Relaxed structures from a DFT study of these cases:
- Ni in place of one Si atom in the top plane of the Si-terminated IrSi(011) surface; axes b < a < c
- Ni in place of one Si atom 1.5 Å below the Si-terminated IrSi(011) surface; axes b < a < c
- Ni in place of one Si atom 2.7 Å below the Si-terminated IrSi(011) surface; axes b < a < c
- Ni in place of one Si atom 4.5 Å below the Si-terminated IrSi(011) surface; axes b < a < c

They can include metastable forms, forms that only their symmetry keeps from distorting, and reference structures, such as a clean host or a free molecule. Many lattices were held, and may come from another functional. Learned potentials proposed many of the starting structures, and made any amorphous part.

A slab (32 Ir, 1 Ni and 31 Si atoms), relaxed in rev-vdW-DF2 with the first 20 atoms held:
64
Lattice="9.0045 0 0 -2.1388 8.7468 0 0 0 24.1" pbc="T T F"
Si 1.628 0.965 5.5
Si 7.384 2.563 5.5
Si 5.061 5.339 5.5
Si 1.812 6.936 5.5
Ir 3.87 0.513 6.288
Ir 8.356 0.492 6.288
Ir 2.784 4.865 6.288
Ir 7.303 4.887 6.288
Ir 0.675 2.987 6.55
Ir 5.194 3.008 6.55
Ir -0.377 7.381 6.55
Ir 4.108 7.36 6.55
Si 6.166 0.937 7.338
Si 2.918 2.535 7.338
Si 0.594 5.311 7.338
Si 6.351 6.908 7.338
Si 2.835 0.018 8.418
Si 8.591 1.615 8.418
Si 6.268 4.391 8.418
Si 3.02 5.989 8.418
Ir -0.477 3.926 9.249
Ir 4.001 3.911 9.24
Ir -1.577 8.284 9.237
Ir 2.963 8.309 9.216
Ir 1.887 2.022 9.468
Ir 6.416 2.068 9.452
Ir 0.849 6.432 9.462
Ir 5.326 6.403 9.482
Si 4.159 1.594 10.208
Si 1.795 4.339 10.241
Si -1.427 5.953 10.23
Si 5.232 8.738 10.262
Si 0.736 0.71 11.339
Si 4.191 5.084 11.336
Si 1.87 7.859 11.317
Si 7.447 3.459 11.355
Ir 5.157 3.011 12.123
Ir -0.426 7.385 12.063
Ir 4.088 7.4 12.137
Ir 0.67 3.013 12.173
Ir 3.046 1.131 12.255
Ir 1.976 5.546 12.312
Ir 6.479 5.494 12.321
Ir 7.576 1.135 12.37
Si 2.955 3.451 13.105
Si -0.261 5.079 13.148
Si 6.399 7.797 13.146
Si 5.269 0.692 13.16
Si -0.037 8.413 14.234
Si 5.439 4.114 14.291
Si 3.106 6.812 14.295
Si -0.303 2.517 14.399
Ir 2.044 2.007 14.859
Ir 6.38 1.972 14.989
Ir 0.836 6.258 15.034
Ir 5.422 6.447 15.001
Ir 7.645 4.562 15.142
Ir 4.292 0.102 15.248
Ir 8.894 0.179 15.184
Ir 3.223 4.522 15.174
Si 4.423 8.437 15.792
Si 4.179 2.467 15.891
Si -1.324 6.858 15.908
Ni 0.885 3.925 15.987

A slab (32 Ir, 1 Ni and 31 Si atoms), relaxed in rev-vdW-DF2 with the first 20 atoms held:
64
Lattice="9.0045 0 0 -2.1388 8.7468 0 0 0 24.1" pbc="T T F"
Si 1.628 0.965 5.5
Si 7.384 2.563 5.5
Si 5.061 5.339 5.5
Si 1.812 6.936 5.5
Ir 3.87 0.513 6.288
Ir 8.356 0.492 6.288
Ir 2.784 4.865 6.288
Ir 7.303 4.887 6.288
Ir 0.675 2.987 6.55
Ir 5.194 3.008 6.55
Ir -0.377 7.381 6.55
Ir 4.108 7.36 6.55
Si 6.166 0.937 7.338
Si 2.918 2.535 7.338
Si 0.594 5.311 7.338
Si 6.351 6.908 7.338
Si 2.835 0.018 8.418
Si 8.591 1.615 8.418
Si 6.268 4.391 8.418
Si 3.02 5.989 8.418
Ir -0.473 3.932 9.248
Ir 3.996 3.909 9.242
Ir 2.955 8.309 9.231
Ir -1.581 8.29 9.255
Ir 1.885 2.021 9.426
Ir 6.407 2.065 9.445
Ir 0.864 6.434 9.474
Ir 5.319 6.401 9.489
Si 4.128 1.576 10.229
Si 1.807 4.34 10.216
Si -1.409 5.979 10.201
Si 5.219 8.732 10.259
Si 4.159 5.092 11.345
Si 0.751 0.743 11.361
Si 7.425 3.476 11.357
Si 1.902 7.856 11.354
Ir 0.699 3.081 11.977
Ir 5.152 3.007 12.054
Ir -0.426 7.416 12.078
Ir 6.439 5.542 12.233
Ir 4.111 7.391 12.197
Ir 3.062 1.118 12.336
Ir 7.559 1.173 12.293
Ir 1.97 5.554 12.319
Si 2.991 3.385 13.147
Si -0.364 5.123 13.117
Si 5.329 0.71 13.235
Si 6.416 7.883 13.176
Si 5.611 3.947 14.236
Si 3.155 6.651 14.323
Si -0.002 8.372 14.281
Ni 1.095 3.926 14.398
Ir 5.532 6.336 14.919
Ir 0.844 6.312 15.015
Ir 2.192 1.831 15.12
Ir 6.532 1.869 15.187
Ir 3.48 4.351 15.211
Ir 7.724 4.462 15.224
Ir 2.28 8.724 15.307
Ir 8.96 0.049 15.36
Si -0.121 2.417 15.478
Si 4.514 8.269 15.814
Si 4.349 2.312 15.984
Si -1.263 6.717 15.978

A slab (32 Ir, 1 Ni and 31 Si atoms), relaxed in rev-vdW-DF2 with the first 20 atoms held:
64
Lattice="9.0045 0 0 -2.1388 8.7468 0 0 0 24.1" pbc="T T F"
Si 1.628 0.965 5.5
Si 7.384 2.563 5.5
Si 5.061 5.339 5.5
Si 1.812 6.936 5.5
Ir 3.87 0.513 6.288
Ir 8.356 0.492 6.288
Ir 2.784 4.865 6.288
Ir 7.303 4.887 6.288
Ir 0.675 2.987 6.55
Ir 5.194 3.008 6.55
Ir -0.377 7.381 6.55
Ir 4.108 7.36 6.55
Si 6.166 0.937 7.338
Si 2.918 2.535 7.338
Si 0.594 5.311 7.338
Si 6.351 6.908 7.338
Si 2.835 0.018 8.418
Si 8.591 1.615 8.418
Si 6.268 4.391 8.418
Si 3.02 5.989 8.418
Ir -0.477 3.935 9.245
Ir 4.001 3.908 9.241
Ir 2.954 8.31 9.239
Ir -1.573 8.274 9.255
Ir 0.84 6.438 9.432
Ir 5.309 6.4 9.447
Ir 1.891 2.029 9.47
Ir 6.416 2.068 9.452
Si 4.155 1.596 10.22
Si 1.81 4.367 10.244
Si -1.449 5.943 10.222
Si 5.23 8.72 10.226
Si 1.852 7.829 11.343
Si 0.726 0.723 11.354
Si 7.421 3.475 11.35
Si 4.201 5.068 11.351
Ir -0.456 7.351 11.976
Ir 0.655 3.045 12.093
Ir 5.145 2.996 12.123
Ir 4.087 7.404 12.09
Ir 3.003 1.113 12.25
Ir 7.539 1.148 12.303
Ir 6.476 5.493 12.337
Ir 2.009 5.518 12.353
Si 5.249 0.663 13.2
Si 2.951 3.393 13.204
Si -0.241 5.106 13.196
Si 6.411 7.822 13.188
Ni 0.074 8.315 14.234
Si -0.177 2.36 14.256
Si 5.648 4.019 14.299
Si 3.32 6.707 14.283
Ir 6.563 1.855 15.018
Ir 2.126 1.947 15.096
Ir 1.098 6.173 15.115
Ir 5.602 6.337 15.09
Ir -0.021 0.133 15.252
Ir 3.449 4.447 15.262
Ir 7.894 4.391 15.27
Ir 2.327 8.699 15.334
Si -1.1 6.806 15.68
Si 4.394 2.35 15.82
Si 1.138 3.927 15.869
Si 4.594 8.332 15.883

A slab (32 Ir, 1 Ni and 31 Si atoms), relaxed in rev-vdW-DF2 with the first 20 atoms held:
64
Lattice="9.0045 0 0 -2.1388 8.7468 0 0 0 24.1" pbc="T T F"
Si 1.628 0.965 5.5
Si 7.384 2.563 5.5
Si 5.061 5.339 5.5
Si 1.812 6.936 5.5
Ir 3.87 0.513 6.288
Ir 8.356 0.492 6.288
Ir 2.784 4.865 6.288
Ir 7.303 4.887 6.288
Ir 0.675 2.987 6.55
Ir 5.194 3.008 6.55
Ir -0.377 7.381 6.55
Ir 4.108 7.36 6.55
Si 6.166 0.937 7.338
Si 2.918 2.535 7.338
Si 0.594 5.311 7.338
Si 6.351 6.908 7.338
Si 2.835 0.018 8.418
Si 8.591 1.615 8.418
Si 6.268 4.391 8.418
Si 3.02 5.989 8.418
Ir -0.478 3.928 9.243
Ir 2.953 8.31 9.234
Ir 4.005 3.904 9.269
Ir -1.565 8.272 9.255
Ir 1.876 2.034 9.448
Ir 6.41 2.058 9.45
Ir 0.854 6.423 9.462
Ir 5.309 6.399 9.459
Si 4.127 1.586 10.21
Si 1.82 4.343 10.242
Si -1.436 5.957 10.214
Si 5.238 8.726 10.241
Si 0.767 0.755 11.343
Si 7.387 3.473 11.331
Si 1.867 7.869 11.335
Si 4.139 5.056 11.404
Ir 0.613 3.109 12.028
Ir 5.146 2.982 12.093
Ir -0.452 7.405 12.052
Ir 4.105 7.403 12.12
Ir 3.082 1.113 12.312
Ir 7.575 1.151 12.327
Ir 6.463 5.499 12.288
Ir 1.926 5.622 12.264
Si 5.32 0.69 13.194
Ni 2.929 3.464 13.19
Si -0.295 5.094 13.182
Si 6.402 7.814 13.151
Si -0.167 2.381 14.246
Si 5.576 4.032 14.28
Si 3.189 6.714 14.29
Si 0.035 8.396 14.263
Ir 6.548 1.888 15.031
Ir 0.945 6.252 15.049
Ir 5.527 6.353 14.996
Ir 2.103 1.966 15.079
Ir 8.962 0.113 15.224
Ir 4.401 0.04 15.257
Ir 7.825 4.407 15.259
Ir 3.377 4.514 15.329
Si 4.352 2.405 15.78
Si 1.09 3.964 15.811
Si -1.241 6.769 15.811
Si 4.522 8.348 15.804

A slab (32 Ir, 1 Ni and 31 Si atoms), relaxed in rev-vdW-DF2 with the first 20 atoms held:
64
Lattice="9.0045 0 0 -2.1388 8.7468 0 0 0 24.1" pbc="T T F"
Si 1.628 0.965 5.5
Si 7.384 2.563 5.5
Si 5.061 5.339 5.5
Si 1.812 6.936 5.5
Ir 3.87 0.513 6.288
Ir 8.356 0.492 6.288
Ir 2.784 4.865 6.288
Ir 7.303 4.887 6.288
Ir 0.675 2.987 6.55
Ir 5.194 3.008 6.55
Ir -0.377 7.381 6.55
Ir 4.108 7.36 6.55
Si 6.166 0.937 7.338
Si 2.918 2.535 7.338
Si 0.594 5.311 7.338
Si 6.351 6.908 7.338
Si 2.835 0.018 8.418
Si 8.591 1.615 8.418
Si 6.268 4.391 8.418
Si 3.02 5.989 8.418
Ir -1.576 8.242 9.135
Ir 3.982 3.9 9.245
Ir -0.47 3.93 9.27
Ir 2.978 8.316 9.269
Ir 1.843 1.998 9.407
Ir 6.419 2.058 9.474
Ir 0.859 6.436 9.459
Ir 5.288 6.411 9.476
Si 4.112 1.595 10.183
Si 1.768 4.31 10.229
Si -1.422 6.001 10.177
Si 7.448 0.013 10.286
Ni 0.516 0.778 11.303
Si 7.306 3.557 11.314
Si 4.063 5.208 11.303
Si 1.783 7.922 11.308
Ir 4.992 3.11 11.981
Ir -0.479 7.411 11.997
Ir 4.009 7.515 12.121
Ir 2.916 1.17 12.215
Ir 0.512 3.16 12.152
Ir 6.344 5.596 12.195
Ir 1.878 5.632 12.264
Ir 7.323 1.342 12.374
Si 6.352 7.97 12.937
Si 2.836 3.51 13.041
Si -0.419 5.198 13.141
Si 5.119 0.834 13.181
Si 5.374 4.132 14.189
Si -0.178 8.536 14.171
Si -0.498 2.526 14.276
Si 2.945 6.895 14.257
Ir 5.293 6.512 14.749
Ir 1.853 2.131 14.821
Ir 8.715 0.239 15.046
Ir 0.706 6.395 15.02
Ir 6.272 2.026 15.102
Ir 3.145 4.613 15.102
Ir 4.154 0.178 15.235
Ir 7.572 4.562 15.211
Si -1.494 6.931 15.719
Si 4.075 2.554 15.785
Si 0.861 4.112 15.763
Si 4.306 8.458 15.758
